Relaxed point defects in ZnSbAlTe (P3m1)

Each is one defect in a periodic cell, named by the atoms that it adds and removes. Nearby atoms may have rearranged, and its site needn't be the most stable one. Unless it was free, the lattice is the bulk crystal's, which may come from another functional.

Sb in place of one Zn atom (Al21Sb22Te21Zn20, charge +2, atomic moments summing to 0.6 μB), relaxed in r2SCAN+rVV10:
84
Lattice="8.6682 7.5068 0 10.8352 -3.7534 0 4.3341 0 -21.1826" pbc="T T T"
Zn 8.761 -0.079 -21.153
Zn 13.002 0.137 -21.171
Zn 17.342 0.116 -21.165
Zn 10.729 3.706 -21.172
Zn 15.262 3.693 -21.161
Zn 19.406 3.703 -21.178
Sb 8.677 0.004 -18.581
Sb 12.978 0.009 -18.594
Sb 17.351 0.009 -18.588
Sb 10.828 3.728 -18.594
Sb 15.16 3.725 -18.584
Sb 19.479 3.761 -18.598
Sb 4.329 0.002 -18.382
Al 10.831 -1.248 -17.695
Al 15.163 -1.143 -17.688
Al 8.662 2.507 -17.692
Al 12.991 2.506 -17.687
Al 17.331 2.509 -17.687
Al 21.578 2.457 -17.695
Al 15.243 6.207 -17.687
Sb 10.833 -1.253 -15.024
Sb 15.168 -1.253 -15.013
Sb 8.67 2.502 -15.021
Sb 12.997 2.495 -15.016
Sb 17.333 2.5 -15.016
Sb 10.834 6.253 -15.018
Sb 15.168 6.253 -15.014
Al 12.995 -2.494 -14.152
Al 6.507 1.261 -14.151
Al 13 5.002 -14.152
Al 10.831 1.254 -14.146
Al 15.167 1.263 -14.144
Al 19.496 1.255 -14.147
Al 17.341 5.007 -14.147
Sb 13.001 -2.508 -11.469
Sb 6.498 1.25 -11.467
Sb 10.831 1.248 -11.463
Sb 15.165 1.247 -11.463
Sb 8.666 5.004 -11.465
Sb 12.998 5.003 -11.469
Sb 17.335 5.004 -11.464
Al 4.333 0.005 -10.617
Al 8.664 0.006 -10.613
Al 12.997 0.003 -10.618
Al 17.334 0.007 -10.617
Al 10.832 3.759 -10.617
Al 15.167 3.76 -10.622
Al 19.501 3.76 -10.615
Te 4.332 -0.004 -7.952
Te 8.665 -0.004 -7.953
Te 12.996 -0.005 -7.956
Te 10.837 3.747 -7.954
Te 15.17 3.748 -7.961
Te 19.501 3.75 -7.951
Te 6.502 3.756 -7.955
Zn 6.499 -1.255 -7.084
Zn 10.83 -1.25 -7.076
Zn 15.169 -1.245 -7.087
Zn 8.668 2.505 -7.084
Zn 13.005 2.504 -7.083
Zn 17.333 2.508 -7.073
Zn 10.833 6.253 -7.075
Te 6.489 -1.249 -4.481
Te 10.833 -1.249 -4.467
Te 4.341 2.509 -4.484
Te 8.668 2.483 -4.48
Te 13.001 2.503 -4.481
Te 17.332 2.498 -4.464
Te 10.833 6.252 -4.466
Zn 8.662 -2.498 -3.657
Zn 13.003 -2.494 -3.649
Zn 6.497 1.253 -3.598
Zn 10.844 1.265 -3.595
Zn 15.155 1.26 -3.6
Zn 8.664 4.999 -3.646
Zn 13.002 5 -3.598
Te 8.465 -2.367 -1.022
Te 6.481 1.249 -0.992
Te 10.845 1.237 -0.99
Te 15.173 1.261 -0.997
Te 2.387 1.364 -1.014
Te 8.671 4.752 -1.016
Te 12.988 4.993 -0.995
Sb 10.828 -3.744 -0.087

Zn in place of one Te atom (Al21Sb21Te20Zn22, charge +2), relaxed in r2SCAN+rVV10:
84
Lattice="8.6682 7.5068 0 10.8352 -3.7534 0 4.3341 0 -21.1826" pbc="T T T"
Zn 15.158 3.743 -21.16
Zn 8.381 -0.157 -21.111
Zn 13.271 -0.156 -21.108
Zn 10.825 4.274 -21.04
Sb 4.339 0.005 -18.608
Sb 8.706 0.023 -18.578
Sb 12.972 0.025 -18.575
Sb 17.319 0.016 -18.605
Sb 10.84 3.738 -18.553
Sb 19.515 3.742 -18.602
Sb 15.195 3.772 -18.587
Al 10.839 -1.276 -17.702
Al 15.17 -1.244 -17.726
Al 8.637 2.536 -17.713
Al 13.038 2.537 -17.704
Al 17.348 2.514 -17.703
Al 21.682 2.521 -17.699
Al 15.17 6.279 -17.717
Sb 10.833 -1.255 -15.029
Sb 15.16 -1.248 -15.044
Sb 8.666 2.499 -15.035
Sb 13.002 2.497 -15.027
Sb 17.336 2.5 -15.026
Sb 10.834 6.254 -15.023
Sb 15.174 6.257 -15.037
Al 13.003 -2.496 -14.159
Al 6.494 1.26 -14.17
Al 10.832 1.255 -14.16
Al 15.17 1.256 -14.158
Al 19.5 1.255 -14.158
Al 13.004 5.01 -14.164
Al 17.334 5.009 -14.16
Sb 13.001 -2.51 -11.472
Sb 6.495 1.245 -11.48
Sb 10.835 1.24 -11.469
Sb 15.166 1.243 -11.469
Sb 8.662 4.994 -11.47
Sb 12.995 4.997 -11.473
Sb 17.332 5 -11.474
Al 4.333 0 -10.621
Al 8.661 0.003 -10.622
Al 13.004 -0.003 -10.612
Al 17.331 -0.003 -10.614
Al 10.827 3.749 -10.617
Al 15.164 3.757 -10.627
Al 19.499 3.753 -10.63
Te 8.668 -0.007 -7.95
Te 15.164 3.741 -7.96
Te 19.499 3.737 -7.965
Te 4.335 -0.012 -7.946
Te 13.012 -0.018 -7.94
Te 6.493 3.741 -7.94
Te 10.82 3.729 -7.944
Zn 6.504 -1.259 -7.088
Zn 10.835 -1.265 -7.092
Zn 12.999 2.499 -7.08
Zn 17.33 2.501 -7.082
Zn 10.832 6.244 -7.091
Zn 4.341 2.485 -7.038
Zn 8.649 2.49 -7.043
Te 6.5 -1.316 -4.461
Te 10.853 -1.271 -4.489
Te 12.996 2.483 -4.478
Te 17.323 2.499 -4.478
Te 10.817 6.227 -4.487
Te 4.334 2.485 -4.412
Te 8.669 2.481 -4.415
Zn 6.5 1.197 -3.748
Zn 8.711 -2.512 -3.598
Zn 2.156 1.21 -3.601
Zn 10.855 1.216 -3.595
Zn 15.171 1.273 -3.593
Zn 8.636 5.02 -3.598
Zn 12.962 4.982 -3.601
Te 8.694 -2.524 -0.995
Zn 6.502 0.547 -1.024
Te 2.181 1.287 -1.003
Te 10.828 1.277 -0.994
Te 15.113 1.277 -0.995
Te 8.712 5.01 -0.998
Te 13.008 4.992 -0.998
Zn 0.062 -0.002 -0.012
Zn 12.983 0.015 -0.005
Zn 15.176 3.778 -0.008

Zn in place of one Te atom (Al21Sb21Te20Zn22, charge -2), relaxed in r2SCAN+rVV10:
84
Lattice="8.6682 7.5068 0 10.8352 -3.7534 0 4.3341 0 -21.1826" pbc="T T T"
Sb 13.005 -0.006 -18.651
Sb 4.342 -0.006 -18.603
Sb 8.677 0.014 -18.613
Sb 17.345 0.016 -18.605
Sb 15.176 3.744 -18.602
Sb 10.861 3.761 -18.646
Sb 19.52 3.759 -18.58
Al 8.697 2.533 -17.753
Al 10.843 -1.229 -17.723
Al 15.172 -1.237 -17.746
Al 13.007 2.492 -17.737
Al 17.349 2.518 -17.703
Al 10.848 6.257 -17.707
Al 15.186 6.259 -17.727
Sb 15.189 -1.259 -15.066
Sb 8.722 2.526 -15.075
Sb 13.018 2.468 -15.052
Sb 10.851 -1.246 -15.035
Sb 17.359 2.499 -15.011
Sb 15.203 6.239 -15.039
Sb 10.862 6.251 -15.019
Al 6.557 1.275 -14.232
Al 13.032 4.976 -14.165
Al 13.022 -2.487 -14.141
Al 15.188 1.239 -14.143
Al 10.845 1.257 -14.115
Al 8.694 5.013 -14.113
Al 17.37 5.008 -14.11
Sb 6.572 1.265 -11.592
Sb 13.1 -2.547 -11.476
Sb 15.193 1.209 -11.461
Sb 13.047 4.97 -11.506
Sb 10.853 1.24 -11.422
Sb 8.698 4.999 -11.425
Sb 17.401 4.984 -11.417
Al 4.498 -0.033 -10.596
Al 8.655 0.007 -10.566
Al 13.018 -0.04 -10.579
Al 6.527 3.722 -10.567
Al 15.2 3.726 -10.608
Al 10.883 3.766 -10.551
Al 19.6 3.763 -10.531
Zn 4.425 0.341 -8.262
Te 15.226 3.635 -7.956
Te 8.313 -0.072 -7.935
Te 12.812 0.035 -7.931
Te 6.366 3.7 -7.92
Te 19.784 3.724 -7.883
Te 10.8 3.863 -7.903
Zn 10.595 -1.271 -7.157
Zn 8.613 2.475 -7.162
Zn 12.932 2.521 -7.111
Zn 17.541 2.46 -7.14
Zn 14.295 5.981 -7.09
Zn 14.819 -1.51 -6.987
Zn 11.776 6.406 -6.777
Te 6.454 -1.261 -4.511
Te 10.793 -1.234 -4.512
Te 8.623 2.491 -4.514
Te 17.335 2.518 -4.506
Te 12.972 2.553 -4.471
Te 4.28 2.578 -4.402
Te 10.828 6.279 -4.356
Zn 8.636 -2.479 -3.602
Zn 6.435 1.243 -3.613
Zn 10.803 1.274 -3.61
Zn 15.143 1.326 -3.566
Zn 8.627 4.984 -3.6
Zn 12.971 -2.45 -3.538
Zn 13.006 5.048 -3.479
Te 8.666 -2.503 -0.989
Te 6.487 1.251 -0.997
Te 10.827 1.261 -0.995
Te 15.172 1.29 -0.956
Te 8.671 5.011 -0.989
Te 2.142 1.284 -0.935
Te 13.005 4.999 -0.895
Zn 8.659 0.008 -0.08
Zn 6.505 3.761 -0.076
Zn 10.823 -3.744 -0.032
Zn 4.32 0.025 -0.04
Zn 12.998 0.046 -0.032
Zn 10.821 3.751 -0.029
Zn 15.188 3.779 -0.001

Zn in place of one Te atom (Al21Sb21Te20Zn22, charge -4), relaxed in r2SCAN+rVV10:
84
Lattice="8.6682 7.5068 0 10.8352 -3.7534 0 4.3341 0 -21.1826" pbc="T T T"
Sb 4.342 -0.012 -18.597
Sb 8.66 -0.002 -18.624
Sb 13.004 -0.017 -18.633
Sb 17.333 -0.004 -18.608
Sb 10.838 3.749 -18.605
Sb 15.175 3.744 -18.609
Sb 19.504 3.754 -18.6
Al 15.168 -1.251 -17.705
Al 10.825 -1.235 -17.721
Al 8.671 2.509 -17.718
Al 13.006 2.487 -17.73
Al 17.339 2.504 -17.704
Al 21.671 2.508 -17.7
Al 15.174 6.253 -17.695
Sb 13.014 2.476 -15.056
Sb 15.173 -1.27 -15.024
Sb 10.82 -1.244 -15.042
Sb 8.675 2.51 -15.041
Sb 17.339 2.497 -15.02
Sb 10.849 6.258 -15.019
Sb 15.157 6.251 -15.017
Al 12.98 -2.482 -14.103
Al 15.173 1.24 -14.12
Al 6.522 1.263 -14.099
Al 10.838 1.264 -14.127
Al 19.517 1.267 -14.115
Al 13 4.968 -14.095
Al 17.326 5.015 -14.121
Sb 13.051 -2.511 -11.452
Sb 6.442 1.229 -11.45
Sb 10.832 1.282 -11.452
Sb 15.176 1.253 -11.448
Sb 8.679 5.032 -11.44
Sb 17.32 5.01 -11.448
Sb 13.003 5.107 -11.449
Al 8.643 0.038 -10.59
Al 12.988 -0.004 -10.581
Al 6.526 3.738 -10.574
Al 10.873 3.803 -10.562
Al 15.117 3.776 -10.573
Al 19.521 3.811 -10.574
Al 4.324 0.067 -10.181
Zn 4.332 -0.279 -7.879
Te 8.728 -0.072 -7.948
Te 13.125 0.013 -7.946
Te 6.493 3.711 -7.942
Te 15.154 3.732 -7.93
Te 10.758 3.791 -7.921
Te 19.422 3.78 -7.936
Zn 4.364 1.966 -7.316
Zn 6.345 -1.091 -7.188
Zn 8.665 2.443 -7.161
Zn 12.932 2.523 -7.158
Zn 10.963 6.494 -7.181
Zn 10.951 -1.202 -7.133
Zn 17.291 2.456 -7.133
Te 6.552 -1.285 -4.472
Te 10.858 -1.271 -4.485
Te 4.341 2.504 -4.535
Te 8.648 2.473 -4.497
Te 13.003 2.508 -4.497
Te 17.334 2.477 -4.48
Te 10.784 6.234 -4.465
Zn 8.669 -2.517 -3.582
Zn 2.226 1.238 -3.61
Zn 6.451 1.223 -3.615
Zn 15.161 1.2 -3.599
Zn 10.836 1.253 -3.632
Zn 8.674 4.988 -3.572
Zn 12.999 5.054 -3.642
Te 8.695 -2.528 -0.956
Te 6.502 1.245 -0.977
Te 10.839 1.244 -0.995
Te 2.165 1.25 -0.975
Te 15.165 1.264 -0.962
Te 13.002 4.998 -0.996
Te 8.657 4.978 -0.947
Zn 4.329 0.002 -0.059
Zn 8.673 -0.005 -0.067
Zn 13.001 0.003 -0.043
Zn 6.488 3.747 -0.032
Zn 10.845 3.747 -0.044
Zn 15.165 3.769 -0.034
Zn 8.686 7.492 -0.028

Zn in place of one Te atom (Al21Sb21Te20Zn22, charge +1, atomic moments summing to 0.5 μB), relaxed in r2SCAN+rVV10:
84
Lattice="8.6682 7.5068 0 10.8352 -3.7534 0 4.3341 0 -21.1826" pbc="T T T"
Zn 8.556 -0.137 -21.102
Zn 13.065 -0.145 -21.089
Zn 10.813 4.257 -21.083
Sb 4.345 -0.004 -18.617
Sb 17.32 0.007 -18.614
Sb 10.839 3.726 -18.583
Sb 19.516 3.745 -18.613
Sb 15.191 3.76 -18.612
Sb 8.69 0.003 -18.548
Sb 12.996 -0.001 -18.535
Al 10.842 -1.273 -17.695
Al 15.182 -1.259 -17.714
Al 8.639 2.525 -17.728
Al 13.037 2.522 -17.721
Al 17.348 2.511 -17.725
Al 21.681 2.512 -17.723
Al 15.164 6.26 -17.716
Sb 10.833 -1.263 -15.022
Sb 15.172 -1.261 -15.033
Sb 8.666 2.501 -15.046
Sb 12.999 2.5 -15.039
Sb 17.337 2.497 -15.042
Sb 10.836 6.252 -15.039
Sb 15.17 6.251 -15.034
Al 13.005 -2.501 -14.159
Al 6.504 1.254 -14.161
Al 10.83 1.254 -14.172
Al 15.169 1.253 -14.172
Al 19.502 1.256 -14.166
Al 13.001 5.009 -14.163
Al 17.332 5.002 -14.158
Sb 13.001 -2.513 -11.472
Sb 6.501 1.241 -11.474
Sb 10.828 1.245 -11.482
Sb 15.165 1.24 -11.483
Sb 8.663 4.998 -11.477
Sb 12.998 4.998 -11.476
Sb 17.332 4.996 -11.471
Al 4.333 0 -10.614
Al 8.666 -0.001 -10.613
Al 12.995 0.001 -10.624
Al 17.332 -0.001 -10.619
Al 15.164 3.749 -10.623
Al 10.83 3.754 -10.62
Al 19.5 3.753 -10.617
Te 4.338 -0.009 -7.951
Te 8.67 -0.008 -7.952
Te 12.994 -0.011 -7.961
Te 6.497 3.745 -7.957
Te 10.829 3.737 -7.958
Te 15.167 3.739 -7.961
Te 19.502 3.741 -7.956
Zn 6.504 -1.262 -7.059
Zn 10.832 -1.26 -7.057
Zn 15.167 -1.251 -7.056
Zn 12.998 2.498 -7.067
Zn 17.333 2.497 -7.066
Zn 10.839 6.245 -7.072
Zn 8.66 2.499 -7.046
Te 6.497 -1.25 -4.466
Te 10.844 -1.268 -4.46
Te 4.341 2.498 -4.464
Te 8.641 2.481 -4.451
Te 12.987 2.489 -4.468
Te 17.334 2.499 -4.469
Te 10.835 6.24 -4.477
Zn 8.659 -2.498 -3.599
Zn 2.184 1.241 -3.6
Zn 10.815 1.247 -3.592
Zn 15.168 1.254 -3.612
Zn 8.663 4.992 -3.616
Zn 13.007 5.001 -3.604
Zn 6.477 1.269 -3.456
Te 8.72 -2.543 -0.989
Zn 6.518 0.67 -1.049
Te 10.741 1.226 -0.979
Te 2.256 1.255 -0.992
Te 15.083 1.264 -1.003
Te 8.716 4.999 -1.007
Te 13.015 4.984 -0.995
Zn 0.1 -0.007 -0.032
Zn 12.935 -0.01 -0.023
Zn 10.835 3.708 -0.018
Zn 15.188 3.774 -0.029

Zn in place of one Te atom (Al21Sb21Te20Zn22, charge -1, atomic moments summing to 0.5 μB), relaxed in r2SCAN+rVV10:
84
Lattice="8.6682 7.5068 0 10.8352 -3.7534 0 4.3341 0 -21.1826" pbc="T T T"
Sb 4.344 0.002 -18.611
Sb 8.662 0.015 -18.616
Sb 13.001 0.008 -18.618
Sb 17.342 0.012 -18.631
Sb 15.165 3.747 -18.6
Sb 10.847 3.763 -18.629
Sb 19.514 3.75 -18.598
Al 15.175 -1.233 -17.75
Al 10.829 -1.234 -17.746
Al 8.677 2.529 -17.749
Al 12.997 2.511 -17.716
Al 17.34 2.514 -17.723
Al 21.683 2.511 -17.723
Al 15.176 6.261 -17.726
Sb 10.828 -1.236 -15.057
Sb 15.172 -1.239 -15.064
Sb 8.683 2.529 -15.062
Sb 12.993 2.501 -15.018
Sb 17.34 2.51 -15.027
Sb 10.847 6.258 -15.033
Sb 15.182 6.256 -15.032
Al 12.999 -2.478 -14.193
Al 6.517 1.281 -14.205
Al 15.169 1.262 -14.151
Al 10.817 1.262 -14.137
Al 19.511 1.274 -14.142
Al 13.013 5.017 -14.133
Al 17.35 5.019 -14.131
Sb 12.992 -2.473 -11.523
Sb 6.509 1.292 -11.536
Sb 15.156 1.267 -11.463
Sb 8.677 5.04 -11.452
Sb 10.798 1.268 -11.44
Sb 17.353 5.019 -11.432
Sb 13.011 5.062 -11.44
Al 8.611 0.028 -10.553
Al 12.976 0.019 -10.61
Al 17.341 0.027 -10.612
Al 4.341 0.109 -10.59
Al 10.852 3.789 -10.591
Al 15.167 3.781 -10.592
Al 19.536 3.793 -10.543
Zn 4.415 0.243 -8.144
Te 12.855 -0.047 -7.957
Te 6.475 3.787 -7.955
Te 8.309 -0.093 -7.909
Te 10.834 3.705 -7.931
Te 15.241 3.671 -7.934
Te 19.801 3.712 -7.91
Zn 15.096 -1.298 -7.154
Zn 10.61 -1.309 -7.116
Zn 8.6 2.428 -7.094
Zn 13.02 2.433 -7.101
Zn 17.558 2.547 -7.092
Zn 14.418 5.989 -6.897
Zn 11.811 5.979 -6.84
Te 10.805 -1.248 -4.496
Te 4.319 2.518 -4.522
Te 8.654 2.488 -4.482
Te 13.002 2.523 -4.478
Te 17.358 2.502 -4.481
Te 6.484 -1.272 -4.395
Te 10.856 6.254 -4.424
Zn 13.003 -2.468 -3.598
Zn 6.462 1.269 -3.584
Zn 10.836 1.259 -3.593
Zn 15.163 1.264 -3.599
Zn 8.669 4.988 -3.582
Zn 8.68 -2.513 -3.548
Zn 12.99 5.016 -3.463
Te 8.671 -2.504 -0.954
Te 2.158 1.261 -0.992
Te 6.494 1.254 -0.982
Te 10.829 1.25 -0.988
Te 15.176 1.251 -0.993
Te 8.675 5.007 -0.979
Te 13.008 4.992 -0.889
Zn 13.002 0.013 -0.06
Zn 6.507 3.76 -0.055
Zn 10.843 -3.744 -0.038
Zn 4.321 0.024 -0.043
Zn 8.662 0.013 -0.045
Zn 10.823 3.746 -0.027
Zn 15.188 3.741 -0.023

Zn in place of one Te atom (Al21Sb21Te20Zn22, charge -3, atomic moments summing to 0.5 μB), relaxed in r2SCAN+rVV10:
84
Lattice="8.6682 7.5068 0 10.8352 -3.7534 0 4.3341 0 -21.1826" pbc="T T T"
Sb 4.34 -0.009 -18.598
Sb 8.664 0.013 -18.619
Sb 13.005 -0.012 -18.639
Sb 17.34 0.009 -18.611
Sb 15.173 3.742 -18.601
Sb 10.852 3.759 -18.625
Sb 19.511 3.758 -18.591
Al 10.829 -1.229 -17.727
Al 15.173 -1.243 -17.728
Al 8.685 2.527 -17.737
Al 13.004 2.488 -17.73
Al 17.344 2.512 -17.703
Al 21.674 2.507 -17.702
Al 15.18 6.256 -17.713
Sb 15.183 -1.267 -15.051
Sb 8.704 2.519 -15.061
Sb 13.013 2.462 -15.05
Sb 10.825 -1.244 -15.048
Sb 17.348 2.496 -15.014
Sb 15.183 6.245 -15.031
Sb 10.848 6.252 -15.021
Al 6.546 1.272 -14.176
Al 13.014 4.97 -14.156
Al 12.992 -2.48 -14.147
Al 15.181 1.234 -14.129
Al 10.838 1.253 -14.111
Al 8.683 5.012 -14.106
Al 17.347 5.007 -14.106
Sb 13.044 -2.538 -11.502
Sb 6.499 1.227 -11.538
Sb 15.178 1.214 -11.453
Sb 13.013 4.973 -11.508
Sb 10.833 1.228 -11.428
Sb 8.671 4.996 -11.427
Sb 17.354 4.984 -11.422
Al 8.633 0.006 -10.55
Al 13.005 -0.044 -10.571
Al 6.508 3.705 -10.558
Al 15.16 3.733 -10.579
Al 10.858 3.752 -10.559
Al 4.373 -0.047 -10.521
Al 19.553 3.77 -10.532
Zn 4.482 0.298 -8.216
Te 8.45 -0.089 -7.92
Te 12.948 0.017 -7.927
Te 15.197 3.694 -7.935
Te 19.717 3.747 -7.901
Te 6.441 3.762 -7.918
Te 10.784 3.821 -7.919
Zn 10.722 -1.224 -7.173
Zn 8.629 2.45 -7.166
Zn 17.49 2.537 -7.167
Zn 5.741 -1.35 -7.053
Zn 12.938 2.516 -7.149
Zn 4.195 2.238 -7.005
Zn 11.681 6.391 -6.976
Te 6.484 -1.265 -4.454
Te 10.816 -1.241 -4.507
Te 8.641 2.496 -4.507
Te 12.98 2.549 -4.492
Te 17.338 2.51 -4.507
Te 4.308 2.573 -4.393
Te 10.828 6.27 -4.429
Zn 8.655 -2.493 -3.6
Zn 12.991 -2.478 -3.577
Zn 6.461 1.248 -3.605
Zn 10.82 1.267 -3.621
Zn 15.148 1.321 -3.574
Zn 8.66 5.004 -3.605
Zn 12.986 5.057 -3.526
Te 8.682 -2.509 -0.976
Te 2.145 1.266 -0.956
Te 6.499 1.252 -0.978
Te 10.834 1.257 -0.993
Te 15.168 1.291 -0.951
Te 8.663 4.997 -0.978
Te 12.997 5.003 -0.923
Zn 8.672 0.002 -0.07
Zn 6.495 3.761 -0.052
Zn 4.32 0.024 -0.049
Zn 12.999 0.023 -0.045
Zn 10.824 3.751 -0.031
Zn 15.18 3.785 -0.018
Zn 8.667 7.5 -0.028

Zn in place of one Sb atom (Al21Sb20Te21Zn22, charge +1), relaxed in r2SCAN+rVV10:
84
Lattice="8.6682 7.5068 0 10.8352 -3.7534 0 4.3341 0 -21.1826" pbc="T T T"
Zn 8.67 -0.033 -21.179
Sb 8.452 -0.067 -18.587
Sb 12.876 0.028 -18.622
Sb 17.334 0.021 -18.61
Sb 15.27 3.635 -18.612
Sb 10.835 3.664 -18.613
Sb 19.724 3.747 -18.604
Zn 4.365 0.185 -18.201
Al 15.084 -1.201 -17.818
Al 10.732 -1.266 -17.725
Al 8.606 2.444 -17.716
Al 13.034 2.478 -17.718
Al 17.512 2.488 -17.696
Al 11.021 6.103 -17.693
Al 14.934 6.059 -17.714
Sb 15.163 -1.215 -15.095
Sb 10.824 -1.247 -15.043
Sb 8.666 2.5 -15.038
Sb 13.011 2.508 -15.034
Sb 17.361 2.509 -15.025
Sb 10.884 6.261 -15.021
Sb 15.14 6.253 -15.038
Al 13.018 -2.469 -14.187
Al 6.472 1.274 -14.191
Al 10.839 1.261 -14.167
Al 15.178 1.263 -14.16
Al 8.689 5.009 -14.166
Al 17.332 5.019 -14.163
Al 13.016 4.994 -14.099
Sb 13 -2.51 -11.492
Sb 6.488 1.239 -11.493
Sb 10.83 1.243 -11.475
Sb 15.169 1.247 -11.47
Sb 8.673 4.995 -11.473
Sb 17.328 4.999 -11.471
Sb 13 4.986 -11.425
Al 4.326 0.002 -10.609
Al 8.658 0.004 -10.617
Al 12.999 -0.002 -10.619
Al 17.334 -0.006 -10.622
Al 10.826 3.745 -10.593
Al 15.176 3.747 -10.59
Al 19.503 3.756 -10.621
Te 8.655 0.004 -7.951
Te 12.992 0.002 -7.954
Te 6.5 3.756 -7.955
Te 19.506 3.752 -7.953
Te 4.33 0.007 -7.943
Te 10.832 3.747 -7.93
Te 15.179 3.749 -7.929
Zn 10.824 -1.247 -7.058
Zn 15.163 -1.235 -7.056
Zn 6.494 -1.246 -7.042
Zn 8.658 2.512 -7.039
Zn 13.004 2.508 -7.043
Zn 17.348 2.504 -7.036
Zn 10.836 6.259 -7.039
Te 6.49 -1.235 -4.452
Te 10.834 -1.245 -4.463
Te 4.328 2.516 -4.465
Te 13.005 2.513 -4.451
Te 8.657 2.506 -4.442
Te 17.35 2.508 -4.436
Te 10.834 6.26 -4.436
Zn 8.659 -2.476 -3.586
Zn 13.005 -2.479 -3.578
Zn 6.481 1.271 -3.558
Zn 10.838 1.264 -3.585
Zn 15.167 1.268 -3.576
Zn 8.674 5.003 -3.535
Zn 13.006 5.014 -3.547
Te 8.635 -2.454 -0.966
Te 6.465 1.248 -0.963
Te 15.164 1.248 -0.978
Te 2.208 1.299 -0.953
Te 10.819 1.264 -0.988
Te 13.036 4.993 -0.951
Te 8.676 4.957 -0.906
Zn 19.507 3.775 -0.651
Zn 8.656 0.081 -0.026
Zn 12.978 0.078 -0.021
Zn 6.451 3.74 -0.025
Zn 10.902 3.741 -0.023
Zn 15.18 3.72 -0.019

Zn in place of one Sb atom (Al21Sb20Te21Zn22, charge +3), relaxed in r2SCAN+rVV10:
84
Lattice="8.6682 7.5068 0 10.8352 -3.7534 0 4.3341 0 -21.1826" pbc="T T T"
Sb 8.648 0.044 -18.671
Sb 12.913 -0.017 -18.678
Sb 17.405 0.008 -18.674
Sb 10.828 3.72 -18.65
Sb 19.526 3.812 -18.703
Sb 15.229 3.711 -18.63
Zn 12.991 5.931 -18.606
Al 10.773 -1.242 -17.671
Al 13.018 2.475 -17.69
Al 17.453 2.483 -17.662
Al 21.413 2.391 -17.608
Al 8.633 2.473 -17.622
Al 15.373 6.151 -17.614
Al 15.158 -0.732 -17.546
Sb 15.17 -1.279 -14.982
Sb 10.808 -1.241 -15.017
Sb 8.692 2.516 -14.981
Sb 13.009 2.483 -15.022
Sb 17.351 2.503 -15.004
Sb 10.85 6.256 -14.987
Sb 15.153 6.26 -14.988
Al 12.961 -2.485 -14.134
Al 6.534 1.265 -14.117
Al 10.848 1.253 -14.105
Al 15.179 1.266 -14.111
Al 19.501 1.264 -14.09
Al 13.005 4.977 -14.12
Al 17.336 5.008 -14.107
Sb 12.998 -2.505 -11.461
Sb 12.996 5 -11.451
Sb 6.493 1.25 -11.447
Sb 10.834 1.253 -11.436
Sb 15.165 1.252 -11.442
Sb 8.667 5.008 -11.425
Sb 17.331 5.009 -11.436
Al 4.325 0.003 -10.594
Al 8.662 0.013 -10.582
Al 12.998 0.003 -10.591
Al 17.331 0.006 -10.586
Al 10.832 3.761 -10.579
Al 15.165 3.763 -10.588
Al 19.501 3.767 -10.579
Te 4.325 -0.004 -7.939
Te 8.66 0.01 -7.93
Te 12.996 -0.003 -7.942
Te 6.496 3.757 -7.935
Te 10.835 3.756 -7.928
Te 15.169 3.755 -7.937
Te 19.5 3.762 -7.927
Zn 6.494 -1.246 -7.054
Zn 15.163 -1.248 -7.063
Zn 13.003 2.505 -7.063
Zn 10.826 -1.235 -7.047
Zn 8.664 2.52 -7.045
Zn 17.334 2.509 -7.047
Zn 10.828 6.26 -7.04
Te 6.489 -1.24 -4.46
Te 4.333 2.51 -4.469
Te 13.002 2.506 -4.467
Te 10.831 -1.239 -4.45
Te 8.669 2.511 -4.447
Te 17.334 2.517 -4.444
Te 10.834 6.272 -4.439
Zn 8.654 -2.476 -3.61
Zn 13.005 -2.471 -3.603
Zn 6.495 1.269 -3.606
Zn 10.841 1.269 -3.599
Zn 15.164 1.26 -3.616
Zn 8.667 5.017 -3.604
Zn 12.999 5.007 -3.604
Te 8.629 -2.461 -0.979
Te 2.207 1.294 -0.965
Te 6.5 1.265 -0.994
Te 10.829 1.292 -0.985
Te 15.155 1.253 -1.005
Te 13.016 5.025 -0.997
Te 8.664 4.965 -0.932
Zn 19.503 3.781 -0.672
Zn 4.365 -0.003 -0.1
Zn 8.682 0.069 -0.109
Zn 12.972 0.07 -0.11
Zn 15.146 3.734 -0.133
Zn 6.436 3.754 -0.093
Zn 10.9 3.78 -0.069
